Relaxed structures from a DFT study of As on Ga's site at the Ga core of the Frank partial of vacancy type in GaAs (F-43m)

They can include metastable forms and reference structures, such as a clean host or a free molecule. Learned potentials proposed many of the starting structures, and made any amorphous part.

The defect in the dipole's cell (As309Ga307), relaxed in r2SCAN:
616
Lattice="21.3215 -21.2769 -1.8854 20.0624 21.2769 1.9412 0 0 16.0337" pbc="T T T"
As 23.973 -11.863 0.049
Ga 26.291 -11.018 0.029
As 26.296 -8.553 0.031
Ga 28.534 -7.537 0.02
As 33.074 -7.469 0.044
Ga 7.862 -6.644 0.045
Ga 35.267 -6.239 0.047
As 21.709 -5.299 0.049
As 28.462 -5.105 0.023
Ga 24.007 -4.517 0.041
As 7.911 -4.173 0.032
Ga 10.274 -3.618 -0.033
Ga 3.353 -2.959 0.032
As 24.193 -2.091 0.032
Ga 26.525 -1.256 0.035
As 3.503 -0.473 0.043
As 19.117 -18.336 0.095
Ga 21.501 -17.574 0.096
As 21.59 -15.11 0.074
Ga 23.945 -14.328 0.06
Ga 16.956 -14.087 0.079
As 17.005 -11.624 0.071
Ga 19.349 -10.938 0.064
Ga 12.428 -10.4 0.081
As 19.378 -8.489 0.061
As 12.442 -7.945 0.09
Ga 21.7 -7.743 0.05
Ga 14.81 -7.385 0.058
As 14.843 -4.954 0.058
Ga 17.189 -4.322 0.062
Ga 30.573 -3.904 0.09
As 35.264 -3.71 0.053
Ga 37.633 -2.838 0.058
As 17.251 -1.904 0.082
Ga 19.572 -1.174 0.055
Ga 12.698 -0.592 0.091
As 37.734 -0.344 0.052
Ga 14.954 2.123 0.212
As 12.599 1.741 0.868
Ga 9.47 7.567 1.785
As 7.359 6.184 1.937
As 14.092 7.663 1.922
As 9.527 10.026 1.872
As 16.305 11.032 1.95
Ga 11.683 11.314 1.917
Ga 27.46 -14.286 2.033
As 27.471 -11.783 2.038
Ga 29.679 -10.616 2.009
As 29.749 -8.152 2.029
Ga 25.138 -7.763 2.041
As 25.126 -5.318 2.048
As 4.504 -3.841 2.033
Ga 6.892 -3.168 2.034
As 20.699 -2.015 2.047
Ga 23.018 -1.259 2.024
As 7.175 -0.654 2.023
As 34.105 -0.299 2.045
Ga 4.817 0.317 2.021
As 23.001 1.171 2.037
Ga 25.318 1.93 2.038
As 4.971 2.819 2.01
As 32.185 3.515 2.046
Ga 7.376 3.606 2.017
Ga 34.564 4.057 2.035
As 25.318 4.341 2.019
As 18.54 4.526 2.039
Ga 27.671 4.889 2.012
Ga 20.832 5.299 2.019
As 34.663 6.538 2.019
As 27.733 7.332 2.004
As 20.848 7.74 1.99
Ga 30.102 7.87 2.021
Ga 23.166 8.471 1.993
Ga 16.34 8.59 1.962
As 30.121 10.326 2.006
As 23.189 10.916 1.982
Ga 25.53 11.59 1.989
Ga 18.614 11.87 1.964
As 25.562 14.041 1.979
As 18.634 14.326 1.957
Ga 20.976 15.104 1.967
As 21.043 17.564 1.96
As 22.686 -18.405 2.104
Ga 17.946 -17.486 2.098
As 25.121 -15.144 2.067
As 18.066 -15.007 2.082
Ga 20.425 -14.274 2.078
As 20.477 -11.811 2.067
As 13.544 -11.333 2.074
Ga 22.811 -11.042 2.055
Ga 15.895 -10.713 2.075
As 22.832 -8.586 2.052
As 15.917 -8.262 2.073
As 8.954 -7.569 2.058
Ga 18.264 -7.618 2.065
Ga 11.303 -6.963 2.064
Ga 31.892 -6.815 2.061
As 18.288 -5.182 2.067
As 11.319 -4.479 2.068
Ga 20.602 -4.449 2.053
Ga 27.368 -4.363 2.078
As 31.893 -4.319 2.086
Ga 13.727 -4.112 2.063
Ga 34.044 -2.928 2.053
As 27.659 -1.957 2.125
As 13.701 -1.717 2.068
Ga 16.078 -1.07 2.069
Ga 38.966 0.46 2.055
Ga 31.951 1.038 2.06
As 16.257 1.322 2.087
Ga 18.527 2.095 2.052
Ga 13.993 5.266 2.123
As 11.57 4.747 2.535
As 12.746 1.501 3.382
As 10.848 6.883 3.662
Ga 29.537 -1.698 3.852
Ga 12.896 8.277 3.907
As 12.895 10.714 3.931
As 15.14 14.262 3.942
As 17.499 17.604 3.95
Ga 26.271 -11.037 4.044
As 26.276 -8.581 4.044
As 12.441 -7.938 4.045
Ga 28.506 -7.583 4.032
As 28.504 -5.193 4.047
Ga 3.354 -2.963 4.029
Ga 26.32 -1.279 4.045
Ga 19.548 -1.164 4.033
As 3.509 -0.478 4.001
Ga 1.172 0.397 3.997
As 30.561 0.485 4.027
Ga 35.378 0.517 4.039
Ga 21.865 2.014 4.038
Ga 15.042 2.118 4.023
As 8.556 2.612 4.045
As 35.629 3.052 4.038
Ga 3.753 3.654 3.996
As 28.743 4.086 4.049
As 21.92 4.449 4.03
Ga 24.231 5.18 4.035
Ga 17.436 5.35 4.042
As 31.209 6.937 4.028
Ga 33.573 7.483 4.026
As 24.275 7.612 3.999
As 17.439 7.784 3.986
Ga 26.618 8.254 3.987
Ga 19.738 8.586 3.996
As 26.643 10.693 3.988
As 19.747 11.035 3.976
Ga 29.013 11.248 4.007
Ga 15.132 11.784 3.952
Ga 22.076 11.792 3.983
As 22.118 14.25 3.974
Ga 24.473 14.961 3.984
Ga 17.463 15.136 3.957
Ga 19.871 18.401 3.959
As 19.98 20.878 3.951
As 19.115 -18.342 4.105
Ga 21.5 -17.581 4.108
As 21.583 -15.118 4.085
Ga 23.938 -14.34 4.074
Ga 16.94 -14.108 4.083
As 23.959 -11.876 4.061
As 16.995 -11.643 4.075
Ga 19.34 -10.951 4.071
Ga 12.43 -10.392 4.061
As 19.369 -8.502 4.067
Ga 21.69 -7.756 4.058
As 33.086 -7.477 4.06
Ga 14.805 -7.369 4.082
Ga 7.853 -6.637 4.06
Ga 35.279 -6.253 4.064
As 21.691 -5.315 4.059
As 14.828 -4.932 4.09
Ga 23.987 -4.54 4.053
Ga 17.178 -4.322 4.069
As 7.896 -4.164 4.063
Ga 30.552 -3.863 4.068
As 35.28 -3.729 4.057
Ga 37.639 -2.846 4.068
As 24.049 -2.111 4.071
As 17.235 -1.903 4.053
Ga 12.706 -0.785 4.129
As 37.726 -0.35 4.058
Ga 8.249 0.11 4.147
As 26.395 1.115 4.057
As 19.561 1.267 4.082
As 15.17 4.513 4.085
Ga 31.126 4.479 4.059
Ga 10.264 -3.642 4.175
Ga 11.028 3.091 4.248
As 10.351 -1.223 4.813
Ga 28.621 1.786 4.799
Ga 9.557 7.329 5.784
As 9.595 9.878 5.825
As 7.349 6.148 5.899
As 13.994 7.534 5.944
Ga 11.684 11.304 5.935
Ga 27.494 -14.311 6.046
As 27.488 -11.806 6.033
Ga 29.715 -10.674 5.954
As 29.776 -8.2 5.998
Ga 25.138 -7.757 6.046
Ga 31.885 -6.78 6.045
As 25.141 -5.311 6.048
Ga 27.398 -4.364 6.04
As 4.468 -3.856 6.043
As 27.746 -1.946 6.037
Ga 22.901 -1.257 6.04
Ga 4.67 0.338 6.03
As 22.936 1.169 6.044
Ga 25.224 1.903 6.035
As 4.956 2.821 5.999
As 32.155 3.39 6.041
Ga 7.378 3.6 6.016
Ga 34.524 4.015 6.039
As 25.34 4.333 6.027
Ga 27.674 5.033 6.027
Ga 20.816 5.29 6.037
As 34.646 6.505 6.029
As 27.714 7.435 6.016
As 20.859 7.733 5.997
Ga 30.106 7.874 6.026
Ga 16.253 8.524 5.981
Ga 23.173 8.474 6.001
As 30.128 10.33 6.013
As 23.188 10.916 5.99
As 16.28 10.988 5.964
Ga 25.534 11.572 5.998
Ga 18.592 11.846 5.977
As 25.56 14.029 5.991
As 18.623 14.309 5.966
Ga 20.968 15.094 5.974
As 21.042 17.557 5.964
As 22.699 -18.405 6.114
Ga 17.939 -17.488 6.104
As 25.139 -15.148 6.074
As 18.059 -15.009 6.09
Ga 20.419 -14.276 6.086
As 20.473 -11.813 6.076
As 13.528 -11.321 6.077
Ga 22.807 -11.041 6.064
Ga 15.888 -10.733 6.078
As 22.831 -8.585 6.06
As 15.911 -8.288 6.074
As 8.967 -7.574 6.061
Ga 18.254 -7.63 6.071
Ga 11.352 -7.092 6.076
As 18.269 -5.196 6.072
As 11.404 -4.664 6.082
Ga 20.579 -4.461 6.058
As 31.891 -4.258 6.062
Ga 13.738 -4.009 6.097
Ga 6.833 -3.169 6.065
Ga 34.081 -2.94 6.065
As 20.605 -2.027 6.058
As 13.851 -1.564 6.136
Ga 16.2 -1.029 6.078
As 6.926 -0.638 6.083
As 34.141 -0.336 6.052
Ga 38.973 0.454 6.062
Ga 31.929 0.84 6.051
As 16.057 1.374 6.129
Ga 18.391 2.111 6.074
As 18.511 4.538 6.066
Ga 13.898 5.081 6.074
As 12.107 3.442 6.382
As 10.382 -1.188 7.34
Ga 28.61 1.776 7.278
As 10.703 6.868 7.843
Ga 12.826 8.206 7.943
As 12.872 10.673 7.948
Ga 26.283 -11.041 8.039
As 26.283 -8.586 8.041
Ga 28.531 -7.623 8.007
As 28.512 -5.221 8.018
Ga 23.975 -4.543 8.038
As 7.911 -4.173 8.049
Ga 30.545 -3.871 8.047
Ga 10.274 -3.618 7.984
Ga 3.354 -2.959 8.049
As 24.026 -2.114 8.017
Ga 26.3 -1.293 7.992
Ga 8.335 0.206 7.963
Ga 1.173 0.398 8.035
As 26.384 1.104 8.014
As 19.566 1.262 8.05
As 8.587 2.822 8.045
As 35.623 3.045 8.041
Ga 3.773 3.653 8.004
As 28.734 4.082 8.014
As 21.925 4.45 8.039
Ga 31.123 4.445 8.032
Ga 24.232 5.185 8.015
As 31.207 6.915 8.025
Ga 33.563 7.488 8.024
As 24.271 7.615 8.014
As 17.448 7.784 7.982
Ga 26.614 8.253 8.036
Ga 19.746 8.583 7.992
As 26.639 10.691 8.015
As 19.749 11.031 7.982
Ga 29.007 11.247 8.01
Ga 15.111 11.767 7.963
Ga 22.075 11.788 7.992
As 22.109 14.243 7.983
As 15.139 14.251 7.962
Ga 24.459 14.95 7.989
Ga 17.463 15.132 7.969
As 17.505 17.602 7.961
Ga 19.88 18.403 7.968
As 20.006 20.88 7.958
As 19.118 -18.338 8.107
Ga 21.5 -17.577 8.109
As 21.586 -15.114 8.088
Ga 23.941 -14.337 8.074
Ga 16.941 -14.104 8.094
As 23.966 -11.875 8.063
As 16.993 -11.639 8.086
Ga 19.339 -10.951 8.079
Ga 12.425 -10.404 8.093
As 19.364 -8.503 8.075
As 12.438 -7.949 8.105
Ga 21.685 -7.758 8.062
Ga 14.806 -7.39 8.073
As 33.059 -7.425 8.069
Ga 7.861 -6.643 8.061
Ga 35.273 -6.243 8.079
As 21.681 -5.317 8.059
As 14.835 -4.958 8.075
Ga 17.179 -4.326 8.079
As 35.28 -3.723 8.083
Ga 37.643 -2.846 8.079
As 17.224 -1.907 8.103
Ga 29.466 -1.697 8.142
Ga 19.533 -1.168 8.082
Ga 12.702 -0.594 8.108
As 3.506 -0.474 8.059
As 37.725 -0.351 8.067
As 30.546 0.46 8.067
Ga 35.375 0.515 8.059
Ga 21.867 2.016 8.052
As 15.115 4.524 8.115
Ga 17.393 5.352 8.078
Ga 14.957 2.118 8.23
Ga 10.727 4.358 8.16
As 12.601 1.74 8.883
Ga 9.47 7.57 9.805
As 27.629 -1.985 9.922
As 14.097 7.657 9.94
As 9.53 10.031 9.895
Ga 11.675 11.348 9.94
Ga 29.678 -10.625 10.033
As 29.741 -8.158 10.044
Ga 25.133 -7.773 10.045
As 25.115 -5.33 10.037
Ga 27.359 -4.39 9.98
Ga 22.971 -1.254 10.044
As 7.176 -0.654 10.039
Ga 4.818 0.317 10.038
Ga 25.316 1.935 10.031
As 4.972 2.819 10.027
Ga 7.377 3.607 10.034
Ga 34.534 4.025 10.04
As 25.31 4.346 10.034
Ga 27.662 4.891 10.045
Ga 20.832 5.3 10.043
As 7.36 6.185 9.955
As 34.645 6.513 10.028
As 27.731 7.334 10.026
As 20.848 7.741 10.011
Ga 30.102 7.866 10.018
Ga 23.165 8.472 10.016
Ga 16.341 8.59 9.981
As 30.119 10.322 10.013
As 23.188 10.917 10.002
As 16.307 11.033 9.972
Ga 25.53 11.591 10.009
Ga 18.615 11.869 9.984
As 25.561 14.042 9.997
As 18.635 14.324 9.977
Ga 20.977 15.103 9.986
As 21.045 17.563 9.979
As 22.685 -18.405 10.12
Ga 17.956 -17.475 10.108
As 25.119 -15.146 10.082
As 18.071 -14.999 10.098
Ga 20.429 -14.271 10.093
Ga 27.458 -14.289 10.051
As 20.477 -11.81 10.082
As 27.468 -11.787 10.054
As 13.544 -11.331 10.087
Ga 22.811 -11.045 10.069
Ga 15.897 -10.712 10.089
As 22.827 -8.591 10.063
As 15.915 -8.262 10.089
As 8.954 -7.57 10.073
Ga 18.262 -7.62 10.081
Ga 11.303 -6.965 10.08
Ga 31.851 -6.771 10.075
As 18.28 -5.184 10.083
As 11.318 -4.48 10.086
Ga 20.593 -4.452 10.067
As 31.851 -4.193 10.087
Ga 13.726 -4.113 10.082
As 4.505 -3.84 10.051
Ga 6.893 -3.168 10.052
Ga 34.075 -2.903 10.088
As 20.666 -2.016 10.068
As 13.701 -1.717 10.091
Ga 16.079 -1.072 10.1
As 34.112 -0.296 10.069
Ga 38.972 0.458 10.066
Ga 31.886 0.922 10.094
As 22.996 1.175 10.052
As 16.257 1.32 10.108
Ga 18.526 2.095 10.078
As 32.154 3.433 10.056
As 18.541 4.526 10.06
Ga 13.995 5.261 10.142
As 11.57 4.748 10.552
As 12.745 1.501 11.399
As 10.849 6.885 11.68
Ga 12.897 8.277 11.919
As 12.897 10.713 11.935
Ga 28.497 -7.546 12.028
As 33.081 -7.474 12.049
As 28.467 -5.139 12.01
Ga 23.997 -4.526 12.043
Ga 3.354 -2.962 12.047
As 24.117 -2.098 12.022
Ga 26.417 -1.266 11.97
As 3.509 -0.477 12.017
Ga 1.172 0.398 12.013
As 26.423 1.124 12.036
Ga 15.042 2.116 12.044
As 35.642 3.077 12.043
Ga 3.752 3.653 12.013
Ga 31.135 4.507 12.038
As 31.21 6.958 12.028
Ga 33.579 7.486 12.034
As 24.278 7.607 12.019
As 17.441 7.783 12.005
Ga 26.621 8.249 12.011
Ga 19.739 8.586 12.016
As 26.644 10.689 12.008
As 19.749 11.035 11.995
Ga 29.014 11.245 12.018
Ga 15.133 11.787 11.975
Ga 22.077 11.793 12.003
As 15.141 14.265 11.973
As 22.119 14.25 11.993
Ga 24.473 14.962 12.002
Ga 17.465 15.137 11.978
As 17.501 17.604 11.974
Ga 19.872 18.401 11.978
As 19.985 20.877 11.964
As 19.116 -18.334 12.12
Ga 21.501 -17.578 12.125
As 21.585 -15.114 12.101
Ga 23.939 -14.337 12.09
Ga 16.966 -14.08 12.101
As 23.96 -11.872 12.077
As 17.009 -11.621 12.092
Ga 26.271 -11.03 12.058
Ga 19.353 -10.937 12.088
Ga 12.434 -10.392 12.078
As 26.273 -8.57 12.055
As 19.378 -8.49 12.083
As 12.443 -7.936 12.062
Ga 21.7 -7.747 12.07
Ga 14.808 -7.367 12.1
Ga 7.855 -6.64 12.077
Ga 35.268 -6.227 12.087
As 21.7 -5.305 12.067
As 14.832 -4.93 12.109
Ga 17.183 -4.32 12.091
As 7.897 -4.166 12.081
Ga 30.549 -3.872 12.1
As 35.257 -3.701 12.109
Ga 37.626 -2.84 12.085
As 17.248 -1.902 12.085
Ga 19.567 -1.167 12.076
Ga 12.705 -0.785 12.149
As 37.742 -0.345 12.067
Ga 35.413 0.552 12.058
As 19.568 1.264 12.105
Ga 21.873 2.009 12.06
As 8.554 2.613 12.062
As 28.765 4.057 12.062
As 21.924 4.445 12.052
As 15.172 4.51 12.103
Ga 24.236 5.173 12.058
Ga 17.436 5.35 12.062
Ga 10.264 -3.643 12.192
Ga 8.248 0.11 12.164
As 30.621 0.4 12.154
Ga 11.027 3.091 12.264
As 10.351 -1.223 12.831
Ga 28.662 1.732 12.793
Ga 30.029 -1.696 13.341
Ga 9.556 7.326 13.805
As 7.346 6.148 13.918
As 9.589 9.879 13.853
Ga 11.682 11.295 13.93
Ga 29.693 -10.674 13.977
As 29.715 -8.199 14.021
Ga 27.348 -4.386 14.017
As 27.616 -1.98 13.958
As 34.177 -0.252 14.046
Ga 4.668 0.338 14.048
Ga 25.251 1.879 14.036
As 4.954 2.821 14.017
Ga 7.376 3.599 14.034
As 32.208 3.566 14.046
As 25.359 4.315 14.043
Ga 27.7 4.999 14.05
As 34.675 6.551 14.046
As 27.722 7.411 14.033
As 13.996 7.533 13.955
As 20.861 7.731 14.015
Ga 30.108 7.881 14.036
Ga 16.253 8.524 13.998
Ga 23.176 8.47 14.021
As 30.128 10.335 14.027
As 23.19 10.914 14.008
As 16.282 10.987 13.982
Ga 25.535 11.573 14.015
Ga 18.594 11.848 13.994
As 25.561 14.029 14.009
As 18.625 14.311 13.985
Ga 20.969 15.096 13.992
As 21.042 17.559 13.983
As 22.696 -18.404 14.133
Ga 17.949 -17.478 14.124
As 25.136 -15.147 14.092
As 18.069 -14.998 14.109
Ga 20.426 -14.27 14.104
Ga 27.49 -14.312 14.065
As 20.477 -11.807 14.094
As 27.475 -11.805 14.052
As 13.537 -11.305 14.097
Ga 22.809 -11.039 14.082
Ga 15.899 -10.719 14.097
As 22.829 -8.584 14.078
As 15.922 -8.276 14.093
Ga 25.133 -7.764 14.062
As 8.969 -7.576 14.08
Ga 18.267 -7.619 14.09
Ga 11.353 -7.092 14.094
Ga 31.852 -6.918 14.05
As 25.108 -5.322 14.057
As 18.289 -5.185 14.09
As 11.406 -4.664 14.1
Ga 20.604 -4.453 14.077
As 31.91 -4.423 14.075
Ga 13.74 -4.008 14.115
As 4.468 -3.855 14.06
Ga 6.833 -3.169 14.082
Ga 34.004 -2.867 14.121
As 20.692 -2.022 14.08
Ga 23.025 -1.275 14.062
Ga 16.204 -1.029 14.102
As 6.925 -0.638 14.1
Ga 38.978 0.461 14.077
Ga 32.029 1.096 14.064
As 22.962 1.156 14.057
As 16.059 1.374 14.149
Ga 18.395 2.109 14.093
Ga 34.589 4.074 14.054
As 18.513 4.536 14.085
Ga 13.897 5.081 14.088
Ga 20.817 5.287 14.056
As 13.853 -1.563 14.156
As 12.108 3.439 14.395
Ga 28.623 1.73 15.27
As 31.265 -1.689 15.449
As 10.38 -1.188 15.357
As 10.705 6.862 15.86
As 12.873 10.672 15.949
Ga 8.334 0.205 15.98
As 26.406 1.127 16.047
Ga 3.771 3.653 16.023
As 28.775 4.044 16.035
Ga 24.241 5.171 16.029
As 31.212 6.963 16.049
Ga 33.578 7.507 16.047
As 24.277 7.605 16.029
As 17.448 7.784 15.998
Ga 12.826 8.203 15.951
Ga 26.62 8.247 16.048
Ga 19.745 8.583 16.008
As 26.641 10.686 16.029
As 19.749 11.031 15.999
Ga 29.009 11.244 16.031
Ga 15.11 11.77 15.975
Ga 22.076 11.788 16.008
As 22.11 14.243 15.999
As 15.137 14.256 15.971
Ga 24.46 14.951 16.006
Ga 17.461 15.138 15.983
As 17.5 17.609 15.976
Ga 19.877 18.405 15.985
As 20.008 20.883 15.975
Ga 1.169 0.4 16.054
Ga 35.391 0.532 16.073
As 30.664 0.55 16.082
As 19.578 1.258 16.063
Ga 21.882 2.006 16.063
As 8.586 2.82 16.062
As 35.635 3.067 16.066
As 21.932 4.442 16.053
As 15.112 4.528 16.131
Ga 31.145 4.512 16.06
Ga 17.391 5.353 16.093
Ga 10.729 4.35 16.176
